Relaxed point defects in Ti5VC4 (C2/m)

Each is one defect in a periodic cell, named by the atoms that it adds and removes. Nearby atoms may have rearranged, and its site needn't be the most stable one. Unless it was free, the lattice is the bulk crystal's, which may come from another functional.

One interstitial He atom (C8HeTi10V2, net moment 0.8 μB), relaxed in r2SCAN with the lattice free:
21
Lattice="0.0001 -6.1027 0.0029 -6.5761 4.5772 -0.046 1.4718 3.0542 -5.9566" pbc="T T T"
Ti -4.969 1.531 -5.953
Ti -4.96 4.579 -5.944
He -1.79 0 -5.578
Ti -0.754 -1.562 -4.799
Ti -0.758 1.563 -4.805
C -5.34 3.052 -4.444
C -5.34 6.107 -4.447
Ti -3.311 3.053 -3.865
Ti -3.345 0.002 -3.794
C -1.187 0.002 -3.453
C -1.195 3.052 -3.458
V -5.702 1.522 -2.964
V -5.704 4.586 -2.968
C -3.641 -1.515 -2.436
C -3.638 1.52 -2.431
Ti -1.514 -1.528 -2.053
Ti -1.509 1.532 -2.051
C -6.066 -0.002 -1.49
C -6.083 3.057 -1.504
Ti -4.087 3.059 -1.163
Ti -4.051 0.001 -1.053

One interstitial B atom (BC32Ti40V8), relaxed in r2SCAN with the lattice free:
81
Lattice="-13.1325 0 -0.0303 14.627 -6.0988 -5.8441 -29.2541 0 11.6882" pbc="T T T"
B 3.612 -6.094 -5.4
Ti 5.658 -6.094 -4.763
C 7.707 -6.094 -4.376
Ti -3.411 -6.094 -3.814
Ti 3.148 -4.607 -3.83
C -1.313 -6.094 -3.485
C 5.281 -4.565 -3.42
V 0.745 -6.094 -2.942
V -5.791 -4.575 -2.942
C 2.828 -6.094 -2.372
C -3.739 -4.568 -2.4
C 2.827 -3.045 -2.408
Ti -1.627 -4.563 -2.078
Ti 4.928 -3.047 -2.058
Ti 4.953 -6.094 -2.028
C -6.158 -6.094 -1.48
C 0.397 -4.567 -1.493
C -6.174 -3.042 -1.485
Ti -4.149 -6.094 -1.054
Ti 2.404 -4.555 -1.057
Ti -4.163 -3.042 -1.059
Ti 2.392 -1.485 -1.076
Ti -0.003 -6.094 -0.025
Ti -6.554 -4.561 -0.007
Ti 0.005 -3.037 -0.023
Ti -6.558 -1.509 -0.009
Ti -8.944 -6.094 1.02
Ti -15.526 -4.561 0.992
Ti -8.953 -3.019 1.039
Ti -15.532 -1.516 1.009
C -13.516 -4.566 1.419
C -13.53 -1.523 1.436
C -6.949 -6.094 1.466
C -6.952 -3.038 1.466
Ti -18.064 -6.094 2.021
Ti -11.489 -4.555 2.013
Ti -18.059 -3.043 2.024
Ti -11.479 -1.483 2.014
C -15.951 -6.094 2.328
C -15.944 -3.044 2.344
C -9.378 -4.564 2.361
C -9.346 -1.525 2.424
V -13.888 -6.094 2.862
V -20.443 -4.565 2.897
V -13.869 -3.042 2.887
V -20.418 -1.515 2.902
C -11.809 -6.094 3.382
C -18.376 -4.57 3.437
C -11.8 -3.045 3.436
C -18.366 -1.522 3.444
Ti -16.264 -4.573 3.748
Ti -9.695 -6.094 3.773
Ti -9.699 -3.042 3.787
Ti -16.254 -1.527 3.766
C -20.808 -6.094 4.344
C -14.253 -4.565 4.334
C -20.801 -3.048 4.359
C -14.23 -1.522 4.351
Ti -18.802 -6.094 4.778
Ti -12.235 -4.605 4.768
Ti -18.79 -3.048 4.785
Ti -12.223 -1.535 4.787
Ti -27.726 -6.094 5.803
Ti -21.185 -4.58 5.835
Ti -14.622 -3.052 5.821
Ti -21.181 -1.528 5.837
Ti -30.153 -1.529 6.836
Ti -30.159 -4.574 6.853
Ti -23.58 -3.071 6.883
C -28.157 -4.566 7.28
C -21.579 -3.052 7.31
C -28.143 -1.524 7.263
Ti -32.686 -3.047 7.869
Ti -26.116 -1.534 7.857
C -30.571 -3.046 8.188
C -24.005 -1.526 8.205
V -28.496 -3.048 8.731
V -35.07 -1.524 8.741
C -33.003 -1.519 9.281
Ti -30.891 -1.517 9.592
C -28.88 -1.524 10.178

One interstitial S atom (C32STi40V8), relaxed in r2SCAN with the lattice free:
81
Lattice="-13.1507 0 -0.0379 14.6439 -6.1147 -5.8682 -29.2877 0 11.7364" pbc="T T T"
Ti 3.142 -4.576 -3.877
C 5.262 -4.584 -3.501
V -5.816 -4.588 -2.973
C -3.752 -4.59 -2.431
C 2.835 -3.05 -2.437
Ti -1.645 -4.59 -2.129
Ti 4.95 -3.06 -2.073
C 0.359 -4.583 -1.545
C -6.175 -3.064 -1.498
Ti 2.374 -4.574 -1.181
Ti -4.163 -3.066 -1.077
Ti 2.392 -1.541 -1.064
Ti -6.541 -4.595 -0.014
Ti -0.011 -3.048 -0.036
Ti -6.555 -1.539 -0.011
Ti -15.565 -4.59 1.007
Ti -8.945 -3.076 1.046
Ti -15.555 -1.539 0.981
Ti -8.949 -0.002 1.021
C -13.56 -4.585 1.426
C -13.537 -1.535 1.404
C -6.948 -3.061 1.474
C -6.952 -0.002 1.467
Ti -18.082 -3.061 2.024
Ti -11.502 -1.543 1.991
Ti -18.09 -0.002 2.017
Ti -11.523 -4.594 2.076
C -15.968 -3.061 2.339
C -15.977 -0.002 2.317
C -9.342 -4.581 2.44
C -9.382 -1.535 2.367
V -13.918 -0.002 2.82
V -20.426 -4.578 2.924
V -13.904 -3.068 2.875
V -20.46 -1.531 2.895
C -11.808 -3.07 3.431
C -18.396 -1.529 3.437
C -11.831 -0.002 3.364
C -18.382 -4.584 3.454
Ti -16.289 -1.53 3.739
Ti -16.278 -4.581 3.77
Ti -9.694 -3.059 3.795
Ti -9.689 -0.002 3.77
C -14.284 -1.537 4.323
C -14.255 -4.586 4.359
C -20.819 -3.056 4.37
C -20.826 -0.002 4.353
Ti -12.27 -1.546 4.688
Ti -12.252 -4.578 4.804
Ti -18.806 -3.053 4.792
Ti -18.817 -0.002 4.78
Ti -14.655 -3.072 5.832
Ti -14.707 -0.002 5.813
Ti -21.199 -4.58 5.857
Ti -21.185 -1.524 5.854
S -25.648 -0.002 6.292
Ti -30.199 -4.58 6.849
Ti -23.589 -3.043 6.914
Ti -30.209 -1.529 6.875
Ti -23.499 -0.002 7.012
C -28.181 -4.584 7.272
C -21.592 -3.058 7.342
C -28.204 -1.535 7.295
C -21.518 -0.002 7.35
Ti -32.726 -3.059 7.892
Ti -26.167 -1.525 7.944
Ti -32.692 -0.002 7.907
C -30.612 -3.058 8.208
C -30.601 -0.002 8.231
C -23.986 -1.538 8.309
V -28.548 -3.051 8.743
V -35.07 -1.541 8.793
V -28.573 -0.002 8.789
C -33.026 -1.535 9.322
C -26.463 -0.002 9.354
Ti -30.922 -1.538 9.638
Ti -24.31 -0.002 9.714
C -28.899 -1.533 10.227
C -35.442 -0.002 10.25
Ti -33.436 -0.002 10.669
Ti -29.298 -0.002 11.703

One interstitial N atom (C32NTi40V8), relaxed in r2SCAN with the lattice free:
81
Lattice="-13.111 0 -0.0185 14.6085 -6.0973 -5.837 -29.2171 0 11.6739" pbc="T T T"
Ti 3.122 -4.565 -3.814
C 5.23 -4.574 -3.483
V 7.299 -4.571 -2.927
C -3.746 -4.574 -2.402
C 2.816 -3.056 -2.402
Ti -1.637 -4.579 -2.088
Ti 4.909 -3.046 -2.07
C 0.374 -4.577 -1.499
C -6.174 -3.053 -1.49
Ti -4.168 -3.049 -1.062
Ti 2.398 -1.541 -1.07
Ti 2.376 -4.637 -1.039
Ti -6.575 -4.584 -0.018
Ti -0.006 -3.041 -0.027
Ti -6.557 -1.533 -0.018
Ti -15.512 -4.581 1.004
Ti -8.95 -3.054 1.024
Ti -15.51 -1.535 0.993
Ti -8.948 -0.002 1.008
C -13.512 -4.575 1.429
C -13.502 -1.528 1.427
C -6.953 -3.056 1.454
C -6.949 -0.002 1.452
Ti -11.468 -4.633 1.985
Ti -18.043 -3.054 2.018
Ti -11.486 -1.537 2.023
Ti -18.046 -0.002 2.019
C -15.928 -3.052 2.341
C -15.935 -0.002 2.329
C -9.36 -4.571 2.391
C -9.378 -1.528 2.354
V -7.299 -4.585 2.905
V -13.849 -3.051 2.888
V -7.31 -1.531 2.91
V -13.873 -0.002 2.865
C -18.353 -4.576 3.431
C -11.792 -3.046 3.435
C -18.355 -1.528 3.435
C -11.804 -0.002 3.404
Ti -16.245 -1.523 3.749
Ti -16.242 -4.572 3.756
Ti -9.7 -3.056 3.767
Ti -9.681 -0.002 3.756
C -14.216 -4.573 4.341
C -20.783 -3.049 4.347
C -14.235 -1.525 4.338
C -20.784 -0.002 4.337
Ti -12.211 -4.561 4.767
Ti -18.777 -3.053 4.775
Ti -12.233 -1.465 4.798
Ti -18.786 -0.002 4.773
Ti -21.166 -4.569 5.819
Ti -14.614 -3.061 5.81
Ti -21.184 -1.518 5.819
Ti -27.638 -0.002 5.815
N -25.649 -0.002 6.286
Ti -30.118 -4.568 6.83
Ti -30.121 -1.521 6.84
Ti -23.558 -3.048 6.861
Ti -23.645 -0.002 6.885
C -28.111 -4.574 7.264
C -21.562 -3.046 7.291
C -28.121 -1.527 7.266
C -21.565 -0.002 7.278
Ti -26.077 -1.469 7.822
Ti -32.652 -3.048 7.855
Ti -32.645 -0.002 7.852
C -30.537 -3.05 8.178
C -23.968 -1.531 8.228
C -30.539 -0.002 8.186
V -28.457 -3.051 8.725
V -21.908 -1.517 8.742
V -28.483 -0.002 8.734
C -32.961 -1.526 9.268
C -26.403 -0.002 9.278
Ti -30.851 -1.53 9.593
Ti -24.281 -0.002 9.636
C -28.824 -1.529 10.178
C -35.377 -0.002 10.183
Ti -33.375 -0.002 10.611
Ti -29.219 -0.002 11.647

One interstitial O atom (C32OTi40V8), relaxed in r2SCAN with the lattice free:
81
Lattice="-13.1082 0 -0.0136 14.6075 -6.0994 -5.839 -29.215 0 11.6781" pbc="T T T"
Ti 3.111 -4.575 -3.836
C 5.233 -4.575 -3.48
V 0.738 -6.095 -2.946
V 7.314 -4.575 -2.944
C -3.741 -4.575 -2.403
C 2.802 -3.047 -2.419
Ti 4.916 -6.063 -2.052
Ti -1.633 -4.575 -2.073
Ti 4.916 -3.087 -2.052
C 0.392 -4.575 -1.483
C -6.163 -3.051 -1.487
Ti -4.162 -6.096 -1.06
Ti 2.433 -4.575 -1.09
Ti -4.162 -3.054 -1.06
Ti 2.385 -1.523 -1.062
O -8.631 -4.575 -0.505
Ti 0.007 -6.094 -0.021
Ti -6.614 -4.575 -0.028
Ti 0.007 -3.055 -0.021
Ti -6.553 -1.509 -0.018
Ti -8.935 -6.058 1.011
Ti -15.496 -4.575 1.009
Ti -8.935 -3.092 1.011
Ti -15.503 -1.523 1.006
Ti -8.956 -0.01 1.024
C -13.501 -4.575 1.443
C -13.5 -1.526 1.437
C -6.938 -6.096 1.453
C -6.938 -3.054 1.453
C -6.953 -0.002 1.452
Ti -18.034 -6.097 2.03
Ti -11.493 -4.575 2.039
Ti -18.034 -3.053 2.03
Ti -11.476 -1.52 2.032
Ti -18.036 -0.003 2.026
C -15.927 -3.049 2.347
C -9.365 -4.575 2.378
C -9.379 -1.529 2.357
C -15.928 0 2.35
V -20.404 -4.575 2.918
V -13.862 -3.047 2.891
V -7.316 -1.525 2.905
C -18.345 -4.575 3.448
C -11.792 -3.05 3.442
C -18.351 -1.524 3.44
C -11.805 -0.003 3.42
Ti -16.236 -4.575 3.762
Ti -9.683 -3.043 3.77
Ti -16.237 -1.523 3.764
C -14.221 -4.575 4.348
C -20.776 -3.05 4.349
C -14.218 -1.524 4.345
C -20.771 0.001 4.352
Ti -12.22 -4.575 4.788
Ti -18.77 -3.044 4.786
Ti -12.223 -1.528 4.777
Ti -21.166 -4.575 5.822
Ti -14.613 -3.046 5.818
Ti -21.16 -1.541 5.821
Ti -30.119 -4.575 6.846
Ti -30.111 -1.527 6.845
Ti -23.563 -3.041 6.863
C -28.119 -4.575 7.276
C -21.561 -3.048 7.291
C -28.108 -1.524 7.276
Ti -32.644 -3.048 7.865
Ti -26.083 -1.53 7.871
C -30.536 -3.05 8.189
C -23.986 -1.522 8.196
C -30.535 -0.002 8.186
V -28.477 -3.055 8.732
V -21.923 -1.526 8.744
V -28.469 -0.003 8.73
C -32.958 -1.526 9.279
C -26.399 -0.001 9.281
Ti -30.845 -1.528 9.603
Ti -24.29 -0.008 9.609
C -28.826 -1.527 10.184
C -35.384 0 10.188
Ti -33.377 -0.006 10.625
Ti -29.22 -0.005 11.657

One interstitial Zn atom (C32Ti40V8Zn), relaxed in r2SCAN with the lattice free:
81
Lattice="-13.1589 0 -0.0302 14.6563 -6.1163 -5.8858 -29.3127 0 11.7716" pbc="T T T"
Ti 3.125 -4.62 -3.891
C 5.237 -4.62 -3.515
V 7.303 -4.608 -2.949
C 2.79 -3.079 -2.505
C -3.782 -4.603 -2.437
Ti -1.67 -4.608 -2.13
Ti 4.902 -3.079 -2.076
C 0.343 -4.616 -1.547
C -6.217 -3.079 -1.516
Ti 2.359 -4.676 -1.217
Ti 2.359 -1.481 -1.217
Ti -4.196 -3.079 -1.091
Ti -0.162 -3.079 -0.06
Ti -6.545 -4.602 -0.01
Ti -6.545 -1.555 -0.01
Ti -0.029 -0.039 -0.037
Zn -10.96 -3.079 0.423
Ti -9.001 -6.077 1.044
Ti -15.6 -4.607 1.022
Ti -15.6 -1.55 1.022
Ti -9.001 -0.08 1.044
Ti -8.788 -3.079 1.142
C -13.59 -4.608 1.442
C -13.59 -1.549 1.442
C -6.862 -3.079 1.51
C -6.985 -0.026 1.473
Ti -18.119 -0.018 2.043
Ti -11.579 -4.637 2.101
Ti -18.064 -3.079 2.069
Ti -11.579 -1.521 2.101
C -9.374 -4.599 2.437
C -15.987 -3.079 2.384
C -9.374 -1.559 2.437
C -16.008 -0.021 2.354
V -20.455 -4.628 2.95
V -13.954 -3.079 2.928
V -20.455 -1.529 2.95
V -13.954 -0.035 2.879
C -11.852 -6.113 3.433
C -11.852 -0.044 3.433
C -18.419 -4.615 3.479
C -11.853 -3.079 3.497
C -18.419 -1.542 3.479
Ti -16.31 -4.619 3.791
Ti -9.71 -3.079 3.823
Ti -16.31 -1.539 3.791
Ti -9.727 -0.03 3.801
C -14.292 -4.606 4.38
C -20.842 -3.079 4.407
C -14.292 -1.552 4.38
C -20.86 -0.019 4.387
Ti -12.284 -4.608 4.826
Ti -18.829 -3.079 4.826
Ti -12.284 -1.55 4.826
Ti -18.844 -0.008 4.811
Ti -14.686 -0.002 5.849
Ti -21.247 -4.616 5.878
Ti -14.699 -3.079 5.856
Ti -21.247 -1.541 5.878
Ti -30.249 -4.614 6.882
Ti -23.647 -3.079 6.925
Ti -30.249 -1.544 6.882
C -28.233 -4.613 7.296
C -28.233 -1.544 7.296
C -21.649 -3.079 7.36
C -21.642 -0.015 7.358
Ti -32.785 -3.079 7.917
Ti -26.188 -1.537 7.88
Ti -32.775 -0.023 7.929
C -30.67 -3.079 8.22
C -30.665 -0.02 8.24
C -24.075 -1.537 8.257
V -28.61 -3.079 8.741
V -22.01 -1.549 8.823
V -28.61 -0.006 8.765
C -33.095 -1.554 9.335
Ti -30.983 -1.55 9.642
Ti -24.384 -0.011 9.687
C -28.97 -1.542 10.225
C -35.516 -0.022 10.273
Ti -33.5 -0.034 10.697

One interstitial Cl atom (C32ClTi40V8), relaxed in r2SCAN with the lattice free:
81
Lattice="-13.1457 0 -0.0242 14.6444 -6.1183 -5.8756 -29.2889 0 11.7513" pbc="T T T"
Ti 3.13 -4.583 -3.873
C 5.25 -4.59 -3.503
V 7.324 -4.592 -2.946
C -3.759 -4.593 -2.429
C 2.827 -3.053 -2.432
Ti -1.654 -4.591 -2.126
Ti 4.945 -3.062 -2.081
C 0.351 -4.586 -1.541
C -6.18 -3.064 -1.498
Ti 2.362 -4.565 -1.184
Ti -4.17 -3.067 -1.076
Ti 2.38 -1.539 -1.062
Ti -6.547 -4.594 -0.014
Ti -0.03 -3.044 -0.035
Ti -6.567 -1.537 -0.013
Ti -15.573 -4.59 1.017
Ti -8.955 -3.067 1.045
Ti -15.563 -1.538 0.993
Ti -8.964 -0.002 1.025
C -13.566 -4.587 1.436
C -13.546 -1.534 1.419
C -6.96 -3.061 1.471
C -6.966 -0.002 1.465
Ti -18.091 -3.063 2.033
Ti -11.515 -1.54 2.003
Ti -18.098 -0.002 2.026
Ti -11.542 -4.581 2.098
C -15.979 -3.062 2.349
C -15.987 -0.002 2.329
C -9.363 -4.585 2.423
C -9.394 -1.534 2.373
V -13.928 -0.002 2.832
V -20.437 -4.579 2.933
V -13.919 -3.067 2.888
V -7.32 -1.531 2.93
C -11.818 -3.07 3.443
C -18.403 -1.53 3.446
C -11.841 -0.002 3.388
C -18.39 -4.587 3.463
Ti -16.298 -1.532 3.75
Ti -16.289 -4.586 3.778
Ti -9.699 -3.061 3.795
Ti -9.696 -0.002 3.774
C -14.293 -1.537 4.335
C -14.266 -4.589 4.369
C -20.824 -3.059 4.378
C -20.828 -0.002 4.366
Ti -12.283 -1.558 4.692
Ti -12.265 -4.584 4.814
Ti -18.814 -3.056 4.8
Ti -18.821 -0.002 4.789
Ti -14.674 -3.079 5.841
Ti -14.759 -0.002 5.808
Ti -21.211 -4.586 5.863
Ti -21.191 -1.529 5.861
Cl -25.677 -0.002 6.313
Ti -30.208 -4.585 6.869
Ti -23.6 -3.057 6.921
Ti -30.217 -1.534 6.893
Ti -23.491 -0.002 7.009
C -28.191 -4.589 7.294
C -21.604 -3.062 7.347
C -28.211 -1.536 7.312
C -21.533 -0.002 7.356
Ti -32.736 -3.06 7.908
Ti -32.705 -0.002 7.924
Ti -26.187 -1.542 7.974
C -30.623 -3.061 8.225
C -30.613 -0.002 8.244
C -24.007 -1.538 8.299
V -28.563 -3.056 8.763
V -35.081 -1.544 8.809
V -28.583 -0.002 8.806
C -33.035 -1.536 9.338
C -26.474 -0.002 9.364
Ti -30.934 -1.537 9.653
Ti -24.324 -0.002 9.713
C -28.91 -1.534 10.244
C -35.453 -0.002 10.263
Ti -33.45 -0.002 10.685
Ti -29.313 -0.002 11.718

One interstitial F atom (C32FTi40V8), relaxed in r2SCAN with the lattice free:
81
Lattice="-13.0874 0.0106 -0.0033 -14.5841 -6.0793 5.861 -29.178 0.0694 11.7696" pbc="T T T"
Ti -11.479 -1.492 2.02
C -9.361 -1.484 2.363
V -7.289 -1.646 2.711
C -11.799 -3.023 3.435
C -18.364 -1.481 3.389
Ti -9.691 -3.021 3.745
Ti -16.228 -1.492 3.756
C -20.775 -2.978 4.322
C -14.216 -1.489 4.36
Ti -12.199 -4.556 4.775
Ti -18.766 -2.945 4.79
Ti -12.211 -1.499 4.777
Ti -18.657 -0.024 4.836
Ti -21.153 -4.557 5.767
Ti -14.611 -2.997 5.843
Ti -21.099 -1.563 5.942
C -19.075 -1.468 6.319
Ti -23.566 -6.029 6.883
Ti -30.083 -4.499 6.896
Ti -23.615 -2.968 6.867
Ti -30.15 -1.45 6.932
C -21.555 -6.044 7.311
C -28.082 -4.508 7.313
C -21.547 -3.011 7.291
C -28.079 -1.459 7.314
Ti -32.626 -6.023 7.885
Ti -26.059 -4.5 7.892
Ti -32.564 -2.922 7.859
Ti -26.062 -1.451 7.908
Ti -32.594 0.019 7.867
C -30.507 -6.035 8.214
C -23.937 -4.516 8.241
C -23.967 -1.454 8.243
C -30.475 -2.992 8.278
V -21.853 -4.361 8.607
V -28.427 -6.037 8.775
V -28.431 -2.978 8.781
V -21.92 -1.436 8.803
C -26.378 -6.044 9.293
C -32.943 -4.519 9.29
C -26.379 -2.988 9.321
C -32.919 -1.453 9.335
Ti -24.344 -6.048 9.626
Ti -30.829 -4.515 9.641
Ti -24.27 -3 9.642
Ti -30.801 -1.457 9.683
C -28.798 -4.517 10.244
C -35.335 -3.013 10.219
F -35.383 -6.03 10.315
C -28.787 -1.457 10.258
Ti -33.326 -3.018 10.642
Ti -26.783 -4.528 10.654
Ti -26.779 -1.469 10.673
Ti -29.21 -6.038 11.712
Ti -29.187 -2.98 11.726
Ti -35.735 -1.415 11.669
Ti -35.768 -4.38 11.801
Ti -38.199 -2.95 12.742
Ti -38.164 -6.005 12.756
Ti -44.683 -4.477 12.779
Ti -44.678 -1.408 12.778
C -36.142 -6.009 13.132
C -42.682 -4.484 13.192
C -36.136 -2.938 13.175
C -42.674 -1.423 13.204
Ti -40.664 -4.478 13.781
Ti -47.18 -2.957 13.778
C -38.559 -4.481 14.106
C -45.095 -2.949 14.119
C -45.07 -5.998 14.151
V -43.015 -6.013 14.655
V -36.488 -4.507 14.667
V -43.041 -2.954 14.667
C -40.967 -6.01 15.195
C -47.51 -4.472 15.193
Ti -38.871 -6.01 15.512
Ti -45.419 -4.486 15.531
C -49.928 -5.995 16.092
C -43.39 -4.474 16.131
Ti -47.91 -5.994 16.52
Ti -43.774 -5.988 17.6

One interstitial H atom (C32HTi40V8, net moment 2.4 μB), relaxed in r2SCAN with the lattice free:
81
Lattice="-13.092 0 0.0137 14.6017 -6.1078 -5.8718 -29.2033 0 11.7436" pbc="T T T"
C 1.096 -4.58 -4.374
Ti 3.108 -4.574 -3.784
C 5.217 -4.583 -3.461
V -5.81 -4.583 -2.912
V 0.738 -3.054 -2.92
C -3.746 -4.582 -2.369
C 2.802 -3.056 -2.381
Ti 4.909 -3.057 -2.055
Ti -1.638 -4.581 -2.048
C 0.383 -4.582 -1.462
C -6.167 -3.055 -1.454
C 0.389 -1.529 -1.463
Ti 2.385 -4.583 -1.036
Ti -4.166 -3.056 -1.026
Ti 2.396 -1.534 -1.049
Ti -6.565 -4.58 0.02
Ti -13.107 -3.054 0.021
Ti -6.568 -1.529 0.017
Ti -0.027 -0.001 0.005
H -11.088 -0.001 0.509
Ti -15.508 -4.581 1.068
Ti -8.973 -3.049 1.063
Ti -15.503 -1.526 1.07
Ti -8.976 -0.001 1.068
C -13.507 -4.582 1.493
C -6.966 -3.053 1.489
C -13.505 -1.53 1.498
C -6.967 -0.001 1.487
Ti -11.488 -4.582 2.078
Ti -18.036 -3.055 2.09
Ti -11.494 -1.535 2.088
Ti -18.037 -0.001 2.089
C -9.383 -4.58 2.402
C -15.928 -3.054 2.41
C -9.385 -1.526 2.411
C -15.93 -0.001 2.41
V -20.412 -4.58 2.96
V -13.864 -3.056 2.951
V -20.411 -1.526 2.96
V -13.868 -0.001 2.958
C -18.345 -4.581 3.507
C -11.8 -3.053 3.491
C -18.348 -1.527 3.502
C -11.8 -0.001 3.497
Ti -16.235 -4.583 3.826
Ti -9.693 -3.052 3.816
Ti -16.239 -1.529 3.824
Ti -9.694 -0.001 3.82
C -14.212 -4.58 4.409
C -20.768 -3.054 4.418
C -14.219 -1.527 4.409
C -20.768 -0.001 4.419
Ti -12.205 -4.576 4.823
Ti -18.767 -3.054 4.845
Ti -12.216 -1.527 4.836
Ti -18.766 -0.001 4.845
Ti -21.169 -4.581 5.889
Ti -27.709 -3.055 5.893
Ti -21.166 -1.529 5.892
Ti -14.623 -0.001 5.878
Ti -30.105 -4.583 6.941
Ti -23.575 -3.061 6.935
Ti -30.11 -1.529 6.94
Ti -23.564 -0.001 6.933
C -21.568 -3.057 7.361
C -28.108 -1.527 7.365
C -21.563 -0.001 7.363
Ti -26.089 -1.528 7.949
Ti -32.638 -3.054 7.962
Ti -32.637 -0.001 7.965
C -30.529 -3.055 8.281
C -23.984 -1.529 8.274
C -30.529 -0.001 8.28
V -35.014 -1.529 8.832
V -28.465 -0.001 8.818
C -32.947 -1.528 9.378
C -26.4 -0.001 9.354
Ti -30.836 -1.526 9.698
Ti -24.297 -0.001 9.687
C -35.372 -0.001 10.291
Ti -33.37 -0.001 10.719

One interstitial Be atom (BeC32Ti40V8), relaxed in r2SCAN with the lattice free:
81
Lattice="-13.1407 0 -0.0261 14.638 -6.1036 -5.8608 -29.276 0 11.7216" pbc="T T T"
Ti 3.112 -4.58 -3.863
C 5.24 -4.58 -3.535
V 7.327 -4.58 -2.963
C 2.778 -3.057 -2.479
C -3.763 -4.58 -2.447
Ti -1.672 -4.58 -2.122
Ti 4.936 -3.056 -2.102
C 0.325 -4.58 -1.536
C -6.169 -3.051 -1.521
Ti -4.165 -6.103 -1.093
Ti 2.307 -4.58 -1.149
Ti -4.165 -3.057 -1.093
Ti 2.401 -1.577 -1.087
Be -8.732 -4.58 -0.522
Ti -0.032 -6.098 -0.041
Ti -6.531 -4.58 -0.019
Ti -0.032 -3.061 -0.041
Ti -6.577 -1.546 -0.023
Ti -15.539 -4.58 0.998
Ti -15.549 -1.534 0.989
Ti -8.972 -0.007 1.007
Ti -8.964 -3.044 1.078
C -13.527 -4.58 1.429
C -13.537 -1.53 1.413
C -6.965 -0.003 1.446
C -6.944 -3.048 1.474
Ti -11.495 -4.58 2.014
Ti -18.073 -3.056 2.031
Ti -11.51 -1.522 2.018
Ti -18.084 -0.01 2.006
C -15.96 -3.057 2.342
C -15.972 -0.006 2.326
C -9.389 -4.58 2.426
C -9.397 -1.52 2.371
V -20.446 -4.58 2.921
V -13.888 -3.051 2.882
V -7.318 -1.52 2.923
V -13.926 -0.007 2.863
C -11.823 -3.044 3.447
C -18.391 -1.527 3.434
C -11.86 0.001 3.381
C -18.385 -4.58 3.451
Ti -16.272 -4.58 3.757
Ti -9.714 -3.044 3.801
Ti -16.278 -1.528 3.751
Ti -9.702 0 3.758
C -14.25 -4.58 4.342
C -14.25 -1.521 4.345
C -20.807 -0.005 4.34
C -20.821 -3.049 4.365
Ti -12.254 -4.58 4.781
Ti -18.809 -3.046 4.789
Ti -12.237 -1.479 4.774
Ti -21.199 -4.58 5.837
Ti -14.648 -3.046 5.818
Ti -21.215 -1.511 5.837
Ti -30.2 -4.58 6.84
Ti -23.61 -3.049 6.867
Ti -30.187 -1.522 6.85
Ti -23.602 -0.013 6.939
C -28.189 -4.58 7.262
C -21.603 -3.053 7.307
C -28.175 -1.526 7.274
C -21.582 -0.008 7.334
Ti -32.722 -3.046 7.867
Ti -26.148 -1.534 7.879
Ti -32.711 -0.001 7.892
C -30.61 -3.05 8.187
C -24.035 -1.536 8.232
C -30.598 0 8.203
V -28.564 -3.049 8.723
V -28.526 -0.005 8.743
V -21.956 -1.536 8.784
C -33.029 -1.53 9.295
C -26.461 -0.012 9.308
Ti -30.916 -1.528 9.612
Ti -24.352 -0.013 9.661
C -28.888 -1.535 10.206
C -35.459 -0.007 10.226
Ti -33.447 -0.01 10.649
Ti -29.286 -0.01 11.679
